Relaxed surfaces of Zr3LiPt2N (Fd-3m)

Miller indices refer to the conventional cell with roughly a = 12.1 Å. A slab's termination, or an adsorbate's site, needn't be the most stable one. Unless it was free, the lattice is the bulk crystal's, which may come from another functional.

A (210) slab (16 Li, 16 N, 32 Pt and 48 Zr atoms), relaxed in r2SCAN with the first 46 atoms held:
112
Lattice="12.0564 0 0 -6.0282 13.4795 0 0 0 27.0854" pbc="T T F"
Pt 6.513 3.827 11.544
Pt 0.485 8.305 11.498
Zr -5.239 12.806 11.521
Zr 2.225 12.806 11.521
Zr 7.535 6.708 11.842
Pt -2.529 11.434 11.978
Zr 1.507 2.343 12.227
N 3.014 4.044 12.195
Li 9.042 4.044 12.195
Zr 4.521 5.745 12.163
Li 0 10.784 12.195
N 6.028 10.784 12.195
Pt 2.529 10.133 12.412
Zr 10.549 1.38 12.548
Pt -0.485 4.261 12.846
Zr -2.225 8.762 12.869
Zr 5.239 8.762 12.869
Pt -0.485 13.263 12.892
Zr 4.521 2.664 13.19
Pt 2.529 7.391 13.326
Li 3.014 0 13.543
N 9.042 0 13.543
Zr 7.535 1.701 13.511
Li 0 6.74 13.543
N 6.028 6.74 13.543
Zr 4.521 11.779 13.575
Pt -2.529 6.089 13.76
Zr -4.521 10.816 13.896
Pt 0.485 0.217 14.194
Zr 2.225 4.718 14.217
Zr 6.818 4.718 14.217
Pt 0.485 9.219 14.24
Zr 1.507 12.099 14.538
Pt 9.527 3.347 14.674
Li 0 2.696 14.891
N 6.028 2.696 14.891
Zr 7.535 7.735 14.923
N -3.014 9.436 14.891
Li 3.014 9.436 14.891
Zr -1.507 11.137 14.859
Pt 2.529 2.045 15.108
Zr 4.521 6.772 15.244
Pt 5.543 9.653 15.542
Zr 5.239 0.674 15.565
Zr 9.832 0.674 15.565
Pt -0.485 5.175 15.588
Pt -0.625 2.553 7.796
Zr -1.528 5.408 8.009
Zr 1.511 4.39 8.217
N 2.755 2.791 8.386
Zr 0.751 7.396 8.897
Zr 8.297 7.529 8.947
Zr 1.466 1.348 9.123
Pt 6.657 11.99 9.058
Li -2.782 12.19 9.101
Li 6.022 5.313 9.289
Zr 10.433 0.271 9.481
Pt 3.419 6.116 9.469
N -0.046 5.421 9.561
N 3.14 12.021 9.587
Zr 1.51 10.661 9.66
Pt 8.606 4.795 9.852
Zr -1.456 9.497 9.868
Zr 3.712 3.325 10.126
Zr -0.845 3.36 10.223
Pt 5.575 7.83 10.215
Pt -0.485 12.1 10.326
Li 6.078 1.292 10.484
Zr 4.598 10.725 10.474
N -0.03 1.322 10.834
Pt 8.639 2.092 10.751
Li 3.022 8.15 10.814
Zr 7.587 9.785 10.833
N -2.979 8.089 10.854
Zr -1.513 6.399 10.971
Pt 3.447 0.705 11.152
Zr 1.485 5.415 11.225
Zr -1.479 8.022 15.846
Pt -3.477 12.757 16.038
Li 9.08 5.376 16.131
Zr 1.444 7.011 16.194
N 0.007 12.121 16.247
Zr 4.5 3.679 16.272
N 2.987 5.379 16.256
Pt 3.416 11.391 16.33
Li 5.959 12.169 16.598
Pt 0.393 1.297 16.711
Zr 7.566 2.75 16.662
Zr 0.843 10.1 16.847
Pt 6.44 5.673 16.906
Zr -3.742 10.115 16.857
Pt 3.404 8.668 17.287
N 8.923 1.305 17.446
Zr 1.402 3.905 17.44
N -0.029 8.052 17.535
Zr 1.572 13.194 17.603
Pt 8.573 7.441 17.666
Zr 10.504 2.855 17.788
Li 6 8.207 17.816
Zr -1.404 12.173 17.906
Li 2.635 1.119 18.012
Pt 5.371 1.434 18.088
Zr 3.767 6.017 18.15
Pt 8.573 4.722 18.316
Zr -0.878 5.933 18.32
N -0.174 4.078 18.714
Pt 3.71 3.449 18.805
Zr -1.526 8.996 18.828
Li 3.304 10.718 18.926
Zr 1.379 8.065 19.146
Li 6.305 3.887 19.307
Pt 0.476 10.787 19.351

A (311) slab (12 Li, 12 N, 24 Pt and 36 Zr atoms), relaxed in r2SCAN with the first 31 atoms held:
84
Lattice="8.5252 0 0 -4.2626 14.1374 0 0 0 26.9605" pbc="T T F"
Pt 2.131 6.197 12.013
Zr 0.507 10.741 11.952
Zr 3.755 10.741 11.952
Li 2.131 0.643 12.19
N 6.394 0.643 12.19
Li 0 7.711 12.19
Li 4.263 7.711 12.19
Zr -0.507 4.682 12.428
Zr 4.77 4.682 12.428
Pt -2.131 9.225 12.368
Pt 2.131 8.812 13.245
Zr -2.131 11.904 13.294
Zr 0.507 13.678 13.337
Zr 3.755 13.678 13.337
Pt 0.686 2.364 13.538
Pt 3.576 2.364 13.538
Zr 6.394 2.234 13.813
Li 2.131 4.498 14.008
N 6.394 4.498 14.008
N 0 11.567 14.008
N 4.263 11.567 14.008
Zr 6.394 6.763 14.202
Pt 0.686 6.633 14.478
Pt 3.576 6.633 14.478
Zr -0.507 9.456 14.679
Zr 4.77 9.456 14.679
Zr 2.131 11.23 14.722
Pt 2.131 0.185 14.77
Zr -0.507 4.315 15.587
Zr 4.77 4.315 15.587
Pt 2.131 13.909 15.648
Pt 2.131 12.96 7.9
Li -4.105 14.113 8.26
Li -0.158 14.113 8.26
Zr 0.404 3.065 8.469
Zr 3.859 3.065 8.469
Pt -2.131 12.382 8.627
Pt 6.394 1.601 8.744
Zr 0.425 11.08 8.808
Zr 3.837 11.08 8.808
Pt 2.131 1.222 9.617
Zr 0.433 6.041 9.663
Zr 3.83 6.041 9.663
Zr 6.394 4.213 9.792
Pt -0.534 8.774 10.038
Pt 4.796 8.774 10.038
Zr 2.131 8.638 10.266
N 2.131 10.921 10.316
N 0.034 3.874 10.401
N 4.228 3.874 10.401
Li -2.131 10.819 10.399
Zr 2.131 13.181 10.533
Pt -3.618 13.048 10.83
Pt -0.644 13.048 10.83
Pt 6.394 6.665 11.023
Zr -0.489 1.728 11.06
Zr 4.751 1.728 11.06
Zr 2.131 3.588 11.108
Li 0.074 1.33 15.754
Li 4.188 1.33 15.754
Li 2.131 8.271 15.846
N -2.131 8.352 15.857
Pt 2.131 2.889 15.954
Zr -0.486 12.457 16.176
Zr 4.749 12.457 16.176
Zr 2.131 5.378 16.939
Pt 6.394 2.488 16.972
Zr -0.539 7.248 16.981
Zr 4.802 7.248 16.981
Pt 0.734 9.981 17.007
Pt 3.529 9.981 17.007
Zr -2.131 10.089 17.386
N -2.131 12.176 17.546
N 0.028 5.172 17.704
N 4.234 5.172 17.704
Pt 4.85 0.354 17.823
Pt 7.938 0.354 17.823
Li 2.131 12.165 18.114
Zr 2.131 0.213 18.172
Zr 6.394 4.948 18.217
Zr 0.514 2.943 18.272
Zr 3.749 2.943 18.272
N 2.131 2.1 19.185
Li 6.394 1.302 19.679

A (211) slab (20 Li, 20 N, 40 Pt and 60 Zr atoms), relaxed in r2SCAN with the first 45 atoms held:
140
Lattice="8.5252 0 0 0 20.8824 0 0 0 26.7191" pbc="T T F"
Zr 0.507 3.025 11.484
Zr 3.755 3.025 11.484
Zr 0.507 8.245 11.484
Zr 3.755 8.245 11.484
Pt 6.394 1.46 11.63
Pt 0.686 15.382 11.588
Pt 3.576 15.382 11.588
Zr 6.394 9.985 11.836
Zr 6.394 15.206 11.836
Pt 2.131 0.9 12.422
N 2.131 6.961 12.422
Li 6.394 6.961 12.422
Pt 2.131 13.022 12.422
Li 2.131 17.402 12.422
N 6.394 17.402 12.422
Zr 6.394 3.936 13.008
Zr 6.394 19.598 13.008
Pt 6.394 12.461 13.214
Pt 0.686 19.422 13.256
Pt 3.576 19.422 13.256
Zr 0.507 5.676 13.36
Zr 3.755 5.676 13.36
Zr 0.507 10.897 13.36
Zr 3.755 10.897 13.36
N 0 3.48 13.653
N 4.263 3.48 13.653
Li 0 13.922 13.653
Li 4.263 13.922 13.653
Zr 4.77 1.284 13.945
Zr 8.018 1.284 13.945
Zr 4.77 16.946 13.945
Zr 8.018 16.946 13.945
Pt 4.949 8.421 14.049
Pt 7.839 8.421 14.049
Pt 2.131 15.382 14.091
Zr 2.131 3.025 14.297
Zr 2.131 8.245 14.297
Li 2.131 0 14.883
N 6.394 0 14.883
Pt 6.394 6.061 14.883
N 2.131 10.441 14.883
Li 6.394 10.441 14.883
Pt 6.394 14.821 14.883
Zr 2.131 12.637 15.469
Zr 2.131 17.858 15.469
Li 6.394 2.375 7.335
Li 2.131 10.477 7.278
N 6.394 10.574 7.807
Pt 2.131 14.777 7.848
N 2.131 20.571 7.788
Pt 2.131 5.958 7.868
Zr 6.394 12.581 8.146
Zr 6.394 17.729 8.25
Pt 6.394 5.054 8.397
Li 4.504 6.964 8.389
Li 8.284 6.964 8.389
Zr 0.43 3.951 8.47
Zr 3.833 3.951 8.47
Pt 0.719 12.5 8.522
Pt 3.544 12.5 8.522
Zr 0.445 19.675 8.488
Zr 3.818 19.675 8.488
N 0.002 17.464 8.691
N 4.26 17.464 8.691
Zr 4.82 10.016 9.006
Zr 7.968 10.016 9.006
Zr 4.727 15.263 8.997
Zr 8.06 15.263 8.997
Zr 2.131 1.289 9.196
Pt 2.131 8.429 9.172
Pt 4.848 1.448 9.292
Pt 7.94 1.448 9.292
Zr 2.131 17 9.269
N 2.131 3.51 9.922
N 6.394 13.965 9.942
Pt 6.394 20.011 9.884
Li 6.394 3.399 10.022
Pt 6.394 7.856 10.094
Li 2.131 13.959 10.068
Zr 2.131 5.691 10.523
Zr 2.131 10.867 10.515
Pt 4.927 5.506 10.762
Pt 7.861 5.506 10.762
Pt 2.131 19.383 10.788
Zr 4.771 12.654 10.923
Zr 8.016 12.654 10.923
Zr 4.728 17.873 10.944
Zr 8.06 17.873 10.944
N 4.265 10.442 11.186
N 8.523 10.442 11.186
Li 0.03 20.87 11.233
Li 4.233 20.87 11.233
Pt 2.131 5.571 15.62
Zr 4.791 3.972 15.824
Zr 7.997 3.972 15.824
Pt 4.965 12.448 15.762
Pt 7.823 12.448 15.762
Zr 4.757 19.622 15.848
Zr 8.031 19.622 15.848
Li 4.265 6.995 16.058
Li 8.523 6.995 16.058
N 0.014 17.393 16.136
N 4.248 17.393 16.136
Zr 0.49 9.986 16.337
Zr 3.772 9.986 16.337
Zr 0.499 15.172 16.361
Zr 3.764 15.172 16.361
Pt 0.605 1.474 16.562
Pt 3.658 1.474 16.562
Pt 6.394 8.38 16.646
Zr 6.394 16.938 16.742
Zr 6.394 1.329 16.789
Li 2.131 3.579 17.285
N 2.131 13.924 17.335
Li 6.394 13.869 17.422
Pt 2.131 19.926 17.353
N 6.394 3.455 17.494
Pt 2.131 7.83 17.494
Zr 6.394 5.699 17.871
Zr 6.394 10.83 17.908
Pt 0.56 5.533 17.995
Pt 3.702 5.533 17.995
Pt 6.394 19.32 18.064
Zr 0.494 17.828 18.242
Zr 3.768 17.828 18.242
Zr 0.542 12.598 18.285
Zr 3.721 12.598 18.285
N 4.316 10.449 18.625
N 8.472 10.449 18.625
Zr 4.58 8.281 18.745
Zr 8.208 8.281 18.745
Pt 2.131 1.71 18.82
Zr 4.605 3.135 18.812
Zr 8.183 3.135 18.812
Pt 4.948 15.41 18.822
Pt 7.84 15.41 18.822
Li 4.266 0.022 18.903
Li 8.521 0.022 18.903
Zr 2.131 10.176 19.06
Zr 2.131 15.235 19.095

A (531) slab (20 Li, 20 N, 40 Pt and 60 Zr atoms), relaxed in r2SCAN with the first 56 atoms held:
140
Lattice="14.7661 0 0 -2.461 14.5595 0 0 0 25.1547" pbc="T T F"
Zr 10.782 0.872 10.628
Pt 5.756 4.315 10.721
Zr 0.938 4.556 10.652
N 1.231 0.208 10.785
N 8.614 0.208 10.785
Li 0 7.488 10.785
N 7.383 7.488 10.785
Pt 9.01 10.66 10.85
Zr -0.938 10.419 10.919
Zr 3.984 14.104 10.943
Zr 8.321 5.447 11.137
Zr 13.829 0.436 11.428
Zr 7.969 2.298 11.404
Pt 13.139 5.52 11.377
Pt 11.513 11.93 11.541
Pt 2.461 7.058 11.576
Zr 1.875 11.846 11.695
Li 4.922 2.08 11.804
N 12.305 2.08 11.804
Li 3.692 9.36 11.804
Li 11.075 9.36 11.804
Zr 5.508 6.874 11.914
Pt 4.922 11.662 12.033
Pt 10.636 6.79 12.068
Zr 1.875 1.862 12.205
Zr 10.782 3.724 12.18
Pt 9.01 13.199 12.232
Zr -0.938 13.272 12.472
Zr 3.399 4.615 12.666
Zr 8.321 8.3 12.69
N 1.231 3.952 12.823
N 8.614 3.952 12.823
Pt 13.139 8.059 12.759
N 0 11.232 12.823
Li 7.383 11.232 12.823
Pt 1.627 14.404 12.888
Zr 13.829 3.288 12.981
Zr 6.445 14.163 12.957
Zr 0.938 9.191 13.175
Zr 0.586 6.042 13.442
Pt 5.756 9.264 13.415
Zr 6.445 4.18 13.466
Pt 6.591 1.114 13.579
Pt 9.844 10.801 13.614
Zr 11.719 1.03 13.733
N 4.922 5.824 13.842
Li 12.305 5.824 13.842
Li 3.692 13.104 13.842
Li 11.075 13.104 13.842
Zr 12.891 10.618 13.951
Pt 0 0.846 14.071
Pt 3.253 10.534 14.106
Zr 9.258 5.606 14.243
Zr 3.399 7.468 14.218
Pt 4.088 2.383 14.27
Zr 8.906 2.456 14.51
Li 3.869 2.056 7.375
Li 11.139 2.008 7.516
Li 2.867 8.485 7.466
Pt 0.211 14.268 7.7
Zr 1.976 4.508 7.826
N 9.724 9.597 7.983
Zr 3.034 13.93 7.97
Zr 8.127 10.841 8.13
Pt 4.754 4.376 8.164
Li 7.249 3.613 8.327
Zr -0.488 8.977 8.347
Pt 8.216 13.908 8.269
Pt 8.768 5.64 8.506
N 0.047 3.783 8.627
Zr 13.781 5.771 8.611
Zr 8.363 0.743 8.693
N -1.248 10.991 8.671
Zr 0.893 11.778 8.663
Pt 13.121 0.483 8.822
Zr 6.283 6.598 8.86
Pt 1.463 6.864 8.938
Zr 0.86 1.748 9.024
Zr 11.356 10.327 9.005
N 6.149 11.012 8.952
Zr 4.075 11.185 9.282
Zr -1.82 13.105 9.312
Pt 5.734 1.724 9.355
Zr 9.258 8.105 9.398
Pt 9.755 3.197 9.515
Li 11.036 5.549 9.655
Pt 4.168 8.197 9.7
Zr 12.987 3.104 9.848
Li 3.649 5.696 9.824
Li 9.891 12.838 9.76
N 2.482 12.908 9.779
Pt 3.21 3.006 9.982
Pt 12.352 7.938 9.988
Pt 1.679 9.472 9.968
Zr 3.39 0.07 10.18
Zr 6.779 12.652 10.202
Zr 6.429 9.474 10.41
Zr 0.934 12.022 14.677
Li 2.479 0.38 14.751
Zr 10.826 8.404 14.784
N 9.811 0.368 14.863
Pt 11.517 3.551 14.891
N 1.199 7.658 14.897
N 8.619 7.673 14.859
Pt 5.706 11.783 14.899
Zr 1.443 3.328 15.02
Zr 6.447 7.028 15.008
Zr 8.377 12.899 15.123
Pt 13.915 4.953 15.506
Zr 8.011 9.745 15.461
Zr -0.982 7.886 15.568
Pt -1.716 12.938 15.554
Pt 2.427 14.495 15.713
Zr 4.354 4.826 15.769
Li 4.884 9.577 15.9
N 12.309 9.621 15.883
Pt 10.594 14.296 15.939
Li 6.138 2.303 15.99
Zr 5.413 14.354 16.037
Pt 7.473 4.665 16.086
Pt 11.373 6.125 16.079
Li 13.54 2.398 16.268
Zr 1.792 9.292 16.289
Zr 10.753 11.269 16.277
Zr 1.586 6.013 16.5
Zr 3.313 12.038 16.531
Pt 1.069 0.907 16.627
Zr 10.734 0.958 16.688
N 8.611 11.432 16.73
N 2.599 4.117 16.785
Pt 4.039 7.428 16.814
Zr 8.911 7.116 16.916
Zr -0.848 10.601 16.943
Zr 3.286 2.144 17.023
N 1.251 11.404 16.976
Pt 8.412 2.194 17.148
Li 10.073 4.117 17.068
Zr 0.433 13.409 17.238
Pt 6.553 8.483 17.338
Zr 6.715 11.591 17.403
